Relaxed point defects in MgCd2Se2S (Imm2)

Each is one defect in a periodic cell, named by the atoms that it adds and removes. Nearby atoms may have rearranged, and its site needn't be the most stable one. Unless it was free, the lattice is the bulk crystal's, which may come from another functional.

Se in place of one Mg atom (Cd16Mg7S8Se17, charge -2), loosely relaxed in r2SCAN+rVV10:
48
Lattice="0 -8.4166 5.931 0 8.4166 5.931 -12.6604 0 0" pbc="T T T"
Se -12.651 0.897 1.236
Cd -1.984 -2.084 2.645
Cd -10.668 -2.099 2.651
Cd -2.053 1.95 2.746
Cd -10.601 1.923 2.755
Mg -6.329 -2.141 2.938
Mg -6.327 2.045 2.917
Se -10.574 -4.243 4.22
S -6.331 -4.25 4.216
Se -2.091 -4.229 4.214
S -6.327 -0.046 4.232
S -6.328 4.125 4.241
Se -10.544 -0.124 4.447
Se -2.107 -0.102 4.433
Se -10.566 4.11 4.364
Se -2.094 4.124 4.371
Mg -0.004 -3.861 5.61
Cd -8.415 -4.271 5.725
Cd -4.246 -4.264 5.723
Cd -8.323 -0.075 5.825
Cd -4.323 -0.073 5.817
Cd -8.385 4.196 5.778
Cd -4.277 4.199 5.783
Mg 0.001 0.098 5.868
Mg -12.658 4.22 5.862
S -0.007 -1.944 7.146
S -12.654 6.287 7.097
S 0 2.14 7.168
Se -8.351 -6.398 7.281
Se -4.304 -6.392 7.279
Se -8.361 2.068 7.347
Se -4.302 2.067 7.345
Se -8.336 6.334 7.306
Se -4.322 6.339 7.308
Se -8.36 -2.212 7.357
Se -4.297 -2.204 7.356
S 0 -5.2 7.54
Cd -10.658 -2.145 8.732
Cd -2.007 -2.128 8.744
Cd -10.643 1.912 8.725
Cd -2.019 1.924 8.723
Mg -6.329 -2.194 8.894
Mg -6.331 2.053 8.88
S -6.335 -0.063 10.117
Se -10.764 -0.102 10.317
Se -1.902 -0.082 10.327
Cd -8.486 -0.047 11.517
Cd -4.187 -0.046 11.516

Se in place of one Mg atom (Cd16Mg7S8Se17, charge +1, atomic moments summing to 0.7 μB), relaxed in r2SCAN+rVV10:
48
Lattice="0 -8.4166 5.931 0 8.4166 5.931 -12.6604 0 0" pbc="T T T"
Cd -10.66 -2.131 2.763
Cd -1.997 -2.128 2.764
Cd -10.554 2.057 2.856
Cd -2.11 2.063 2.858
Mg -6.331 -2.112 2.966
Mg -6.33 2.084 2.965
S -6.327 -4.206 4.243
S -6.33 -0.013 4.23
S -6.332 4.189 4.221
Se -10.597 -4.217 4.395
Se -2.059 -4.215 4.394
Se -10.614 -0.051 4.383
Se -2.044 -0.048 4.383
Se -10.61 4.17 4.413
Se -2.054 4.174 4.418
Cd -4.297 -0.011 5.749
Cd -8.348 -4.18 5.77
Cd -4.307 -4.178 5.77
Cd -8.363 -0.004 5.751
Cd -8.337 4.199 5.766
Cd -4.33 4.2 5.769
Mg -12.658 -4.121 5.867
Mg 0.001 0.006 5.898
Mg -0.001 4.162 5.935
S -12.655 -2.075 7.193
S -0.001 2.067 7.201
S 0.001 6.201 7.205
Se -8.366 -6.297 7.342
Se -4.295 -6.297 7.34
S -0.002 -6.116 7.318
Se -8.344 2.089 7.346
Se -4.318 2.086 7.341
Se -8.364 -2.085 7.372
Se -4.289 -2.086 7.377
Se -8.375 6.284 7.361
Se -4.285 6.284 7.365
Cd -10.629 -2.253 8.677
Cd -2.019 -2.256 8.674
Cd -10.604 2.196 8.652
Cd -2.06 2.197 8.651
Mg -6.329 -2.116 8.916
Mg -6.329 2.107 8.916
Se -10.577 -0.008 10.215
S -6.329 -0.005 10.181
Se -2.082 -0.009 10.214
Se -0.002 0.433 11.554
Cd -8.309 -0.018 11.779
Cd -4.35 -0.02 11.781

Se in place of one Mg atom (Cd16Mg7S8Se17, charge -1, atomic moments summing to 0.6 μB), relaxed in r2SCAN+rVV10:
48
Lattice="0 -8.4166 5.931 0 8.4166 5.931 -12.6604 0 0" pbc="T T T"
Se -12.487 0.119 1.077
Cd -2.053 -2.129 2.723
Cd -10.579 -2.125 2.765
Cd -10.497 2.117 2.839
Cd -2.103 2.158 2.783
Mg -6.321 -2.095 2.941
Mg -6.314 2.089 2.928
S -6.337 -4.214 4.197
S -6.33 0 4.225
S -6.335 4.197 4.203
Se -10.58 -4.247 4.348
Se -2.08 -4.242 4.312
Se -2.041 -0.003 4.315
Se -2.089 4.264 4.346
Se -10.58 -0.023 4.385
Se -10.564 4.248 4.378
Cd -4.293 -4.244 5.73
Cd -4.272 -0.006 5.73
Cd -8.363 -4.227 5.756
Mg -0.011 -4.102 5.784
Cd -8.351 -0.011 5.779
Mg -0.006 4.081 5.809
Cd -8.344 4.226 5.784
Cd -4.307 4.245 5.756
Mg -0.001 -0.015 5.866
S -0.023 -2.081 7.147
S -0.016 2.05 7.147
Se -8.327 -6.357 7.297
Se -4.305 -6.363 7.288
Se -8.395 -2.125 7.347
Se -4.323 -2.127 7.292
Se -8.394 2.103 7.347
Se -4.323 2.112 7.296
S -12.631 5.984 7.28
Se -8.336 6.355 7.317
Se -4.314 6.367 7.303
S -12.611 -5.909 7.395
Cd -10.676 -2.043 8.722
Cd -2.069 -2.004 8.687
Cd -10.672 2.019 8.726
Cd -2.063 2.01 8.685
Mg -6.341 -2.109 8.864
Mg -6.341 2.086 8.864
S -6.356 -0.012 10.135
Se -1.932 0.002 10.29
Se -10.792 -0.01 10.362
Cd -4.197 -0.007 11.523
Cd -8.485 -0.011 11.566

Mg in place of one S atom (Cd16Mg9S7Se16, charge +2), relaxed in r2SCAN+rVV10:
48
Lattice="0 -8.4166 5.931 0 8.4166 5.931 -12.6604 0 0" pbc="T T T"
Cd -1.122 2.134 2.612
Cd -10.552 -2.173 2.836
Cd -2.089 -1.976 2.803
Mg -6.333 -2.121 2.97
Cd -10.456 2.105 2.954
Mg -6.316 2.099 2.95
S -6.383 -4.216 4.242
S -6.302 0.001 4.199
S -6.312 4.199 4.197
Se -1.979 0.141 4.291
Se -1.99 4.084 4.318
Se -10.628 -0.043 4.387
Se -10.637 4.256 4.38
Se -10.64 -4.262 4.454
Se -2.095 -4.234 4.47
Cd -8.325 0.016 5.741
Cd -4.24 0.082 5.67
Cd -4.26 4.128 5.68
Cd -8.336 4.197 5.739
Cd -8.379 -4.183 5.807
Mg -2.109 -6.314 5.944
Cd -4.511 -4.119 5.887
Mg -12.634 -3.889 5.908
Mg -0.021 0.035 5.914
Mg -0.018 4.168 5.924
Mg -12.629 8.05 5.87
Cd -4.513 8.332 5.892
S -12.623 2.099 7.21
Se -8.367 -6.316 7.347
Se -8.343 -2.07 7.343
S 0.001 -1.966 7.315
Se -8.37 2.107 7.333
S -0.004 6.166 7.327
Se -8.357 6.275 7.35
Se -4.178 -6.31 7.386
Se -4.276 -1.982 7.351
Se -4.313 2.101 7.359
Se -4.287 6.193 7.354
Cd -2.034 2.112 8.588
Cd -2.078 -2.234 8.731
Cd -10.543 -2.037 8.748
Cd -10.592 2.107 8.722
Mg -6.323 -2.095 8.898
Mg -6.359 2.1 8.906
S -6.382 -0.002 10.172
Se -10.63 0.047 10.373
Se -2.098 0.03 10.398
Cd -8.376 -0.032 11.739

Mg in place of one S atom (Cd16Mg9S7Se16, charge +4), relaxed in r2SCAN+rVV10:
48
Lattice="0 -8.4166 5.931 0 8.4166 5.931 -12.6604 0 0" pbc="T T T"
Cd -2.122 -2.163 2.842
Cd -10.522 -2.199 2.852
Mg -6.326 -2.156 3.034
Mg -6.302 2.113 2.99
Cd -10.168 2.083 3.286
Cd -2.402 2.144 3.275
S -6.323 -0.02 4.189
S -6.322 4.239 4.201
S -6.335 -4.231 4.331
Se -10.69 -4.407 4.483
Se -1.985 -4.377 4.472
Se -10.67 -0.125 4.51
Se -1.951 -0.085 4.49
Se -10.688 4.302 4.498
Se -1.95 4.364 4.507
Mg -0.041 7.343 5.432
Mg -0.001 -3.233 5.527
Cd -8.296 -0.1 5.734
Cd -4.323 -0.076 5.703
Cd -8.316 4.312 5.724
Cd -4.33 4.331 5.723
Cd -8.344 -4.2 5.875
Cd -4.333 -4.189 5.875
Mg -12.646 0.144 6.11
Mg -12.645 4.05 6.132
Se -8.145 2.109 7.179
Se -4.541 2.119 7.162
Se -8.368 -6.312 7.408
Se -4.231 -6.293 7.417
Se -8.347 -2.092 7.407
Se -4.326 -2.064 7.385
S -0.003 -1.882 7.441
S -12.651 6.098 7.423
Se -8.348 6.286 7.415
Se -4.302 6.304 7.415
S -0.007 2.091 7.572
Cd -10.226 2.06 8.528
Cd -2.455 2.118 8.498
Cd -10.512 -2.034 8.781
Cd -2.166 -1.991 8.758
Mg -6.331 -2.05 8.965
Mg -6.338 2.102 9.002
Mg -0.024 2.088 10.196
S -6.344 0.021 10.271
Se -10.698 0.16 10.425
Se -2.006 0.197 10.41
Cd -8.351 -0.019 11.824
Cd -4.352 0.006 11.83

Mg in place of one S atom (Cd16Mg9S7Se16, charge -2), relaxed in r2SCAN+rVV10:
48
Lattice="0 -8.4166 5.931 0 8.4166 5.931 -12.6604 0 0" pbc="T T T"
Mg -0.34 -0.131 0.197
Se -8.293 2.032 1.432
Se -8.392 -2.103 1.488
Se -4.187 2.046 1.495
Mg -10.722 1.068 1.689
Cd -1.28 1.974 1.928
Cd -10.771 -2.061 2.754
Mg -6.332 -2.137 2.993
Cd -2.18 -2.095 2.976
Mg -6.247 2.033 2.955
Se -1.987 3.94 4.119
Se -10.655 0.193 4.207
Se -2.082 0.179 4.237
S -6.304 4.163 4.222
S -6.416 -4.254 4.252
S -6.329 -0.042 4.274
Se -10.729 -4.15 4.364
Se -2.094 -4.27 4.481
Se -10.609 4.621 4.718
Cd -4.132 4.165 5.635
Cd -8.472 -0.034 5.677
Cd -4.217 -0.004 5.743
Cd -8.493 -4.261 5.795
Cd -4.399 -4.348 5.82
Mg -0.061 0.08 5.769
Cd -8.269 4.178 5.831
Mg -0.162 4.146 5.893
Mg -0.057 -4.153 6.056
S -0.025 -1.916 7.183
S -0.065 2.079 7.205
Se -4.333 -2.146 7.292
Se -4.315 2.112 7.34
S -0.236 6.124 7.284
Se -4.337 6.216 7.328
Se -8.461 -2.106 7.354
Se -8.415 2.041 7.365
Cd -11.306 -4.814 8.335
Cd -2.067 -2.246 8.689
Cd -10.692 2.122 8.735
Mg -6.363 -2.179 8.83
Cd -10.681 -1.737 8.835
Cd -2.077 2.074 8.769
Mg -6.357 2.084 8.875
S -6.32 -0.061 10.093
Se -2.154 -0.115 10.261
Se -10.748 0.23 10.637
Cd -8.261 -0.059 11.673
Cd -4.361 -0.006 11.77

Mg in place of one S atom (Cd16Mg9S7Se16, charge -4), loosely relaxed in r2SCAN+rVV10:
48
Lattice="0 -8.4166 5.931 0 8.4166 5.931 -12.6604 0 0" pbc="T T T"
Se -8.379 -2.079 1.489
Cd -1.187 1.836 1.705
Cd -11.143 2.524 2.58
Cd -10.71 -1.898 2.781
Cd -2.172 -1.849 2.844
Mg -6.268 2.107 2.921
Mg -6.309 -2.056 3.004
S -6.392 -4.216 4.173
Se -2.064 3.892 4.206
S -6.339 0.034 4.29
Se -10.743 0.228 4.327
Se -2.11 0.252 4.346
S -6.333 4.202 4.272
Se -10.601 -4.074 4.397
Se -2.253 -3.947 4.391
Se -10.706 4.25 4.603
Cd -8.507 0.009 5.674
Cd -4.423 -4.291 5.797
Cd -8.34 -4.211 5.796
Cd -4.17 4.092 5.773
Cd -8.368 4.226 5.807
Mg -11.339 -6.43 5.916
Cd -4.235 0.141 5.869
Mg -0.132 0.111 5.928
Mg -0.237 4.003 5.979
Mg -0.432 8.054 6.01
Mg -0.266 -4.06 6.062
S -0.059 -1.949 7.247
Se -4.436 -2.115 7.293
S -0.121 6.036 7.304
Se -4.379 6.306 7.29
Se -8.361 -6.305 7.388
Se -4.187 -6.301 7.418
Se -8.409 -2.074 7.352
S -0.127 2.047 7.398
Se -8.372 2.083 7.361
Se -4.12 2.148 7.523
Cd -2.166 -2.399 8.662
Cd -10.677 -2.231 8.726
Cd -10.649 2.128 8.707
Mg -6.257 2.113 8.801
Mg -6.371 -2.12 8.919
S -6.38 0.024 10.116
Se -2.297 -0.273 10.18
Cd -0.942 2.092 10.153
Se -10.612 -0.096 10.388
Cd -8.319 0.009 11.74
Cd -4.387 0.082 11.739

Mg in place of one S atom (Cd16Mg9S7Se16, charge +3, atomic moments summing to 0.4 μB), relaxed in r2SCAN+rVV10:
48
Lattice="0 -8.4166 5.931 0 8.4166 5.931 -12.6604 0 0" pbc="T T T"
Cd -2.08 -2.023 2.714
Cd -10.475 -2.172 2.787
Mg -6.343 -2.108 3.014
Mg -6.305 2.102 2.976
Cd -1.935 2.121 2.966
Cd -10.158 2.104 3.136
S -6.375 -4.223 4.225
S -6.314 0.013 4.212
S -6.318 4.19 4.213
Se -10.59 -4.261 4.41
Se -10.619 -0.081 4.387
Se -2.005 -0.049 4.413
Se -10.627 4.292 4.384
Se -2.012 4.273 4.429
Se -2.107 -4.251 4.458
Mg -12.616 -3.562 5.624
Mg -12.618 7.731 5.603
Cd -4.309 0.04 5.731
Cd -4.32 4.173 5.739
Cd -8.36 -4.175 5.795
Cd -4.499 -4.067 5.835
Cd -8.33 0.007 5.759
Cd -8.339 4.209 5.757
Cd -4.501 8.277 5.836
Mg -12.625 0.084 5.943
Mg -12.625 4.112 5.95
Mg -2.016 -6.313 5.977
Se -8.291 -6.312 7.311
Se -4.225 -6.312 7.31
Se -8.29 -2.082 7.328
S -12.62 -1.925 7.325
S -12.623 2.096 7.251
Se -8.356 2.107 7.319
Se -4.317 2.103 7.345
S -12.623 6.121 7.332
Se -8.299 6.292 7.332
Se -4.312 -2.012 7.385
Se -4.317 6.224 7.39
Cd -2.076 -2.184 8.643
Cd -2.059 2.106 8.576
Cd -10.468 -2.034 8.71
Cd -10.559 2.102 8.701
Mg -6.337 -2.107 8.943
Mg -6.353 2.101 8.891
S -6.377 0.008 10.156
Se -10.591 0.047 10.342
Se -2.109 0.043 10.39
Cd -8.36 -0.033 11.728

Mg in place of one S atom (Cd16Mg9S7Se16, charge +1, atomic moments summing to 0.4 μB), loosely relaxed in r2SCAN+rVV10:
48
Lattice="0 -8.4166 5.931 0 8.4166 5.931 -12.6604 0 0" pbc="T T T"
Cd -0.924 2.164 2.504
Cd -10.767 2.016 2.7
Cd -2.059 -1.975 2.785
Cd -10.58 -2.143 2.912
Mg -6.341 -2.108 2.949
Mg -6.393 2.096 2.976
S -6.423 -4.198 4.228
S -6.269 -0.008 4.221
Se -1.922 0.186 4.221
S -6.277 4.2 4.221
Se -1.933 4.064 4.267
Se -2.131 -4.193 4.447
Se -10.531 -0.022 4.439
Se -10.56 4.149 4.369
Se -10.698 -4.285 4.477
Cd -4.16 0.099 5.631
Cd -4.188 4.113 5.658
Cd -8.419 -4.228 5.823
Cd -8.28 -0.009 5.792
Cd -8.321 4.205 5.754
Cd -4.552 -4.075 5.875
Mg -12.629 0.012 5.881
Mg -12.611 4.197 5.887
Cd -4.531 8.322 5.877
Mg -2.258 -6.263 5.965
Mg -0.028 -4.046 6.012
Mg -12.592 8.268 6.03
S -12.62 2.102 7.19
Se -4.335 -6.296 7.345
S -12.65 -2.006 7.292
S -12.633 6.217 7.293
Se -4.278 6.184 7.34
Se -8.425 -6.331 7.389
Se -8.358 -2.11 7.374
Se -4.252 -1.952 7.352
Se -8.352 2.109 7.358
Se -4.279 2.096 7.362
Se -8.386 6.287 7.366
Cd -1.999 2.116 8.623
Cd -10.597 2.097 8.722
Cd -2.047 -2.198 8.756
Cd -10.573 -2.111 8.812
Mg -6.317 -2.113 8.887
Mg -6.338 2.104 8.908
S -6.398 -0.016 10.153
Se -10.652 0.033 10.373
Se -2.07 0.045 10.443
Cd -8.389 -0.008 11.746

Mg in place of one Se atom (Cd16Mg9S8Se15, charge +2), relaxed in r2SCAN+rVV10:
48
Lattice="0 -8.4166 5.931 0 8.4166 5.931 -12.6604 0 0" pbc="T T T"
Cd -2.148 -2.316 2.781
Mg -0.013 0.002 2.809
Cd -2.142 2.328 2.773
Mg -6.348 -2.145 2.95
Mg -6.347 2.138 2.952
Cd -10.336 -1.543 3.074
Cd -10.33 1.529 3.09
S -6.356 -4.222 4.238
S -6.334 -0.004 4.199
S -6.342 4.216 4.236
Se -10.63 -3.97 4.303
Se -1.995 0.006 4.347
Se -10.622 3.965 4.3
Se -1.998 -4.264 4.475
Se -1.986 4.271 4.473
Cd -8.427 -4.251 5.718
Cd -4.33 -4.237 5.735
Cd -8.414 4.247 5.71
Cd -4.316 4.244 5.735
Cd -4.381 0.005 5.82
Mg -12.557 -4.262 5.956
Mg -12.546 4.262 5.957
Cd -7.986 -0.001 6.067
Mg -0.254 0.002 6.24
S -12.608 -2.155 7.228
S -12.61 2.157 7.233
S -12.631 -6.457 7.266
Se -8.381 -6.325 7.349
Se -4.32 -6.326 7.336
Se -4.275 -2.129 7.307
Se -4.279 2.136 7.309
Se -8.377 6.32 7.341
Se -4.32 6.333 7.334
S -12.639 6.459 7.268
Se -8.378 -2.176 7.355
Se -8.378 2.175 7.353
Cd -2.043 -2.149 8.702
Cd -2.046 2.157 8.704
Cd -10.59 -2.209 8.804
Cd -10.589 2.206 8.805
Mg -6.305 -2.122 8.887
Mg -6.309 2.118 8.888
S -6.304 -0.002 10.116
Se -2.086 0.003 10.201
Se -10.541 -0.002 10.258
Mg -0.009 0.002 11.601
Cd -8.291 0.001 11.688
Cd -4.288 0.005 11.657

Mg in place of one Se atom (Cd16Mg9S8Se15, charge +4), loosely relaxed in r2SCAN+rVV10:
48
Lattice="0 -8.4166 5.931 0 8.4166 5.931 -12.6604 0 0" pbc="T T T"
Se -8.309 2.082 1.591
Se -8.555 -1.789 1.708
Cd -10.761 2.584 2.279
Cd -10.848 -2.647 2.596
Cd -2.2 -2.171 2.605
Cd -2.075 2.065 2.828
Mg -5.938 2.159 2.77
Mg -6.384 -2.032 3.054
S -6.399 -4.204 4.176
Se -2.121 -4.191 4.241
Se -2.072 -0.118 4.28
S -6.494 0.196 4.255
S -6.449 4.044 4.344
Mg -8.312 2.245 4.424
Se -2.175 4.147 4.368
Se -10.642 -4.382 4.453
Se -10.478 3.971 4.494
Cd -8.333 -4.274 5.732
Cd -4.323 -4.176 5.653
Cd -4.269 -0.004 5.712
Mg -0.173 -4.254 5.809
Mg -0.114 4.059 5.831
Cd -4.318 4.134 5.9
Cd -8.252 4.653 6.102
Mg -0.508 -0.144 6.239
Cd -7.651 -0.239 6.45
Se -4.116 -6.365 7.094
S -0.149 -6.37 7.086
S -0.11 6.191 7.077
S -0.02 -2.268 7.238
S -0.065 2.014 7.164
Se -8.49 2.144 7.178
Se -4.436 -2.127 7.29
Se -4.5 6.35 7.279
Se -4.369 2.003 7.372
Se -8.457 -2.362 7.522
Cd -2.169 -2.228 8.665
Cd -10.748 1.956 8.713
Cd -2.108 2.055 8.75
Cd -10.744 -2.198 8.865
Mg -6.409 2.109 8.872
Mg -6.346 -2.239 8.986
S -6.451 -0.036 10.088
Se -2.046 -0.114 10.206
Se -10.629 -0.072 10.345
Cd -4.322 -0.081 11.49
Cd -8.388 0.059 11.673
Mg -0.065 -0.093 11.79

Mg in place of one Se atom (Cd16Mg9S8Se15, charge -2), relaxed in r2SCAN+rVV10:
48
Lattice="0 -8.4166 5.931 0 8.4166 5.931 -12.6604 0 0" pbc="T T T"
Cd -8.455 0.013 0.011
Se -8.555 -2.075 1.609
Se -8.62 2.046 1.679
Mg -12.34 -0.027 2.668
Cd -2.154 -2.162 2.764
Cd -2.144 2.154 2.751
Mg -6.447 -2.109 3.015
Mg -6.453 2.072 3.002
Cd -10.342 -1.628 3.827
Cd -10.395 1.61 4.008
S -6.355 4.221 4.247
S -6.362 -4.23 4.306
S -6.218 -0.016 4.256
Se -1.92 0.005 4.346
Se -1.982 4.244 4.337
Se -10.546 -4.322 4.405
Se -1.979 -4.233 4.382
Se -10.563 4.332 4.375
Cd -8.604 -0.004 5.49
Mg -12.202 0.014 5.615
Cd -4.271 -4.205 5.722
Cd -4.277 4.215 5.683
Cd -4.234 0.005 5.766
Mg -12.546 -4.304 5.936
Cd -8.402 -4.343 5.945
Mg -12.563 4.294 5.91
Cd -8.389 4.307 5.887
S -0.215 6.48 7.039
S -0.167 -6.496 7.081
S -12.526 -2.075 7.061
S -12.541 2.095 7.079
Se -4.404 -6.299 7.34
Se -8.237 -2.068 7.292
Se -4.259 -2.121 7.345
Se -8.216 2.08 7.316
Se -4.254 2.143 7.33
Se -4.407 6.274 7.344
Cd -10.482 -2.082 8.649
Cd -1.912 -2.124 8.565
Cd -10.482 2.119 8.637
Cd -1.919 2.168 8.576
Mg -6.319 -2.088 8.93
Mg -6.299 2.11 8.938
Se -2.246 0.015 10.082
Se -10.597 0.018 10.24
S -6.419 0.007 10.239
Mg -0.159 0.004 11.462
Cd -4.354 -0.014 11.72

Mg in place of one Se atom (Cd16Mg9S8Se15, charge +3, atomic moments summing to 0.3 μB), relaxed in r2SCAN+rVV10:
48
Lattice="0 -8.4166 5.931 0 8.4166 5.931 -12.6604 0 0" pbc="T T T"
Cd -10.472 -2.319 2.693
Cd -10.477 2.293 2.717
Cd -2.214 -2.267 2.83
Cd -2.21 2.277 2.825
Mg -12.485 0.002 2.913
Mg -6.314 -2.126 2.987
Mg -6.315 2.118 2.987
S -6.305 -4.221 4.212
S -6.305 -0.004 4.219
S -6.298 4.215 4.208
Se -1.942 0.004 4.344
Se -2.04 -4.254 4.466
Se -10.612 -4.195 4.451
Se -10.611 4.196 4.451
Se -2.034 4.26 4.466
Cd -8.294 -4.236 5.733
Cd -8.289 4.241 5.724
Cd -4.337 -4.233 5.78
Cd -4.339 0.001 5.805
Cd -4.332 4.235 5.78
Mg -0.003 -4.236 5.955
Mg 0 4.235 5.958
Cd -7.919 0.001 6.105
Mg -0.346 0.002 6.335
S -12.624 -2.165 7.246
S -0.023 -6.452 7.286
Se -8.31 -6.341 7.327
Se -4.333 -6.349 7.325
Se -4.266 -2.113 7.311
Se -4.271 2.114 7.313
S -12.626 2.166 7.252
Se -8.302 6.345 7.319
Se -4.332 6.351 7.323
S -0.024 6.456 7.29
Se -8.374 -2.177 7.363
Se -8.374 2.183 7.358
Cd -2.059 -2.155 8.724
Cd -2.064 2.161 8.725
Cd -10.591 -2.114 8.772
Cd -10.588 2.115 8.772
Mg -6.293 -2.115 8.882
Mg -6.297 2.112 8.883
S -6.3 -0.002 10.108
Se -2.07 0.002 10.213
Se -10.551 0.001 10.3
Cd -8.292 0.006 11.641
Cd -4.283 0.003 11.635
Mg -0.014 0.002 11.62

Mg in place of one Se atom (Cd16Mg9S8Se15, charge +1, atomic moments summing to 0.5 μB), relaxed in r2SCAN+rVV10:
48
Lattice="0 -8.4166 5.931 0 8.4166 5.931 -12.6604 0 0" pbc="T T T"
Se -8.461 -2.103 1.486
Se -8.43 2.05 1.507
Cd -2.137 -2.275 2.741
Cd -2.122 2.286 2.748
Mg -12.559 -0.016 2.782
Mg -6.362 -2.152 2.94
Mg -6.336 2.106 2.969
Cd -10.353 1.619 3.3
Cd -9.981 -1.392 3.608
S -6.415 -4.268 4.212
S -6.24 -0.027 4.192
S -6.359 4.212 4.24
Se -10.611 -3.989 4.323
Se -1.957 0.009 4.324
Se -10.608 4.071 4.355
Se -1.97 4.261 4.436
Se -2.009 -4.229 4.456
Cd -8.393 -0.118 5.629
Cd -4.365 -4.241 5.685
Cd -4.3 4.216 5.696
Cd -8.439 -4.279 5.814
Cd -4.355 -0.011 5.832
Cd -8.389 4.225 5.807
Mg -12.56 -4.258 5.944
Mg -12.559 4.305 5.982
Mg -0.143 0.049 6.145
S -0.004 -6.449 7.214
S -12.581 -2.115 7.192
Se -8.373 2.003 7.228
S -12.603 2.18 7.234
S -0.005 6.482 7.24
Se -4.326 -6.31 7.321
Se -4.275 -2.158 7.309
Se -4.279 2.132 7.313
Se -4.335 6.296 7.313
Se -8.322 -2.138 7.35
Cd -2.019 -2.148 8.663
Cd -2.043 2.17 8.705
Cd -10.534 -2.163 8.758
Mg -6.362 2.063 8.836
Cd -10.516 2.237 8.752
Mg -6.303 -2.107 8.903
Se -10.568 0.032 10.24
S -6.355 -0.004 10.162
Se -2.128 -0.003 10.181
Mg -0.048 0.001 11.583
Cd -8.363 -0.029 11.741
Cd -4.317 -0.003 11.674

Mg in place of one Se atom (Cd16Mg9S8Se15, charge -1, atomic moments summing to 0.5 μB), loosely relaxed in r2SCAN+rVV10:
48
Lattice="0 -8.4166 5.931 0 8.4166 5.931 -12.6604 0 0" pbc="T T T"
Se -8.545 -2.067 1.582
Se -8.603 2.029 1.653
Cd -2.17 -2.193 2.731
Mg -12.419 -0.009 2.666
Cd -2.161 2.203 2.721
Mg -6.431 -2.111 3.006
Mg -6.434 2.079 2.998
Cd -10.167 -1.483 3.796
Cd -10.268 1.435 3.886
S -6.146 -0.015 4.24
S -6.397 -4.235 4.291
Se -1.931 0.01 4.305
S -6.381 4.216 4.258
Se -1.986 -4.228 4.378
Se -10.568 -4.143 4.377
Se -10.585 4.135 4.353
Se -1.981 4.249 4.351
Cd -8.447 -0.019 5.555
Cd -4.293 -4.207 5.692
Mg -12.379 0.047 5.725
Cd -4.289 4.216 5.671
Cd -4.213 0.002 5.805
Mg -12.563 -4.275 5.936
Cd -8.424 -4.318 5.936
Mg -12.567 4.291 5.924
Cd -8.418 4.285 5.882
S -0.147 -6.473 7.09
S -12.527 -2.062 7.085
S -12.543 2.112 7.121
S -0.166 6.48 7.078
Se -4.409 -6.287 7.321
Se -8.272 -2.081 7.333
Se -4.261 -2.139 7.334
Se -8.265 2.067 7.321
Se -4.263 2.152 7.324
Se -4.41 6.277 7.323
Cd -1.934 -2.128 8.577
Cd -1.952 2.16 8.595
Cd -10.506 -2.161 8.717
Cd -10.496 2.176 8.708
Mg -6.311 -2.099 8.929
Mg -6.309 2.103 8.923
Se -2.233 0.008 10.096
Se -10.605 0.009 10.235
S -6.411 0.004 10.218
Mg -0.153 0.009 11.482
Cd -4.355 -0.005 11.711
Cd -8.44 0.007 11.827

Cd in place of one S atom (Cd17Mg8S7Se16, charge +2), relaxed in r2SCAN+rVV10:
48
Lattice="0 -8.4166 5.931 0 8.4166 5.931 -12.6604 0 0" pbc="T T T"
Cd -2.102 -2.07 2.736
Cd -10.531 -2.156 2.779
Mg -6.334 -2.103 2.99
Mg -6.32 2.099 2.958
Cd -2.066 2.112 2.97
Cd -10.212 2.106 3.1
S -6.351 -4.218 4.214
S -6.339 0.008 4.22
S -6.351 4.192 4.217
Se -10.593 -4.243 4.399
Se -2.1 -4.221 4.393
Se -10.634 -0.067 4.388
Se -2.035 -0.049 4.401
Se -10.646 4.277 4.385
Se -2.05 4.259 4.42
Mg -12.634 -3.71 5.704
Cd -4.324 0.018 5.744
Mg -12.63 7.91 5.705
Cd -8.341 -4.173 5.77
Cd -4.41 -4.164 5.803
Cd -8.346 -0.003 5.769
Cd -8.359 4.218 5.768
Cd -4.347 4.189 5.752
Mg -0.001 0.072 5.93
Mg -0.006 4.135 5.935
Cd -1.299 -6.313 6.244
S -12.658 2.101 7.231
Se -8.328 -6.315 7.297
Se -4.279 -6.311 7.34
Se -8.317 -2.097 7.338
Se -4.313 -2.069 7.347
S -12.64 -1.952 7.29
Se -8.384 2.107 7.326
Se -4.321 2.101 7.336
S -12.649 6.156 7.299
Se -8.329 6.307 7.341
Se -4.328 6.28 7.344
Cd -2.073 2.103 8.635
Cd -10.521 -2.056 8.701
Cd -2.085 -2.147 8.671
Cd -10.608 2.103 8.705
Mg -6.324 -2.113 8.92
Mg -6.357 2.101 8.88
S -6.35 0.003 10.144
Se -10.593 0.027 10.325
Se -2.098 0.011 10.326
Cd -8.342 -0.037 11.696
Cd -4.409 -0.038 11.732

Cd in place of one S atom (Cd17Mg8S7Se16, charge +4), relaxed in r2SCAN+rVV10:
48
Lattice="0 -8.4166 5.931 0 8.4166 5.931 -12.6604 0 0" pbc="T T T"
Cd -2.035 -1.913 2.578
Cd -10.406 -2.171 2.765
Mg -6.363 2.1 3.031
Mg -6.367 -2.108 3.059
Cd -10.1 2.11 3.156
Cd -2.521 2.095 3.421
S -6.362 -4.239 4.231
S -6.303 0.013 4.237
S -6.308 4.187 4.237
Se -10.545 -4.259 4.384
Se -2.095 -4.144 4.408
Se -10.622 -0.083 4.364
Se -10.624 4.301 4.367
Se -2.014 -0.152 4.499
Se -2.01 4.345 4.488
Mg -12.565 -3.401 5.462
Mg -12.574 7.603 5.462
Cd -2.112 -6.323 5.8
Cd -8.345 -4.169 5.804
Cd -4.502 -4.01 5.818
Cd -8.347 0.009 5.756
Cd -4.355 -0.023 5.811
Cd -8.351 4.21 5.76
Cd -4.351 4.224 5.797
Cd -4.511 8.21 5.823
Mg -12.58 0.11 5.964
Mg -12.581 4.097 5.966
Se -8.266 -6.306 7.306
Se -4.218 -6.318 7.333
Se -8.255 -2.076 7.316
S -12.559 -1.929 7.304
S -12.608 2.102 7.273
Se -8.338 2.108 7.303
Se -4.31 2.104 7.334
S -12.565 6.135 7.308
Se -8.248 6.301 7.309
Se -4.328 -2.049 7.454
Se -4.329 6.242 7.452
Cd -2.027 -2.307 8.5
Cd -2.058 2.099 8.543
Cd -10.411 -2.023 8.707
Cd -10.526 2.108 8.69
Mg -6.349 2.103 8.88
Mg -6.368 -2.11 8.989
S -6.362 0.025 10.157
Se -2.106 -0.082 10.331
Se -10.558 0.064 10.326
Cd -8.346 -0.021 11.727
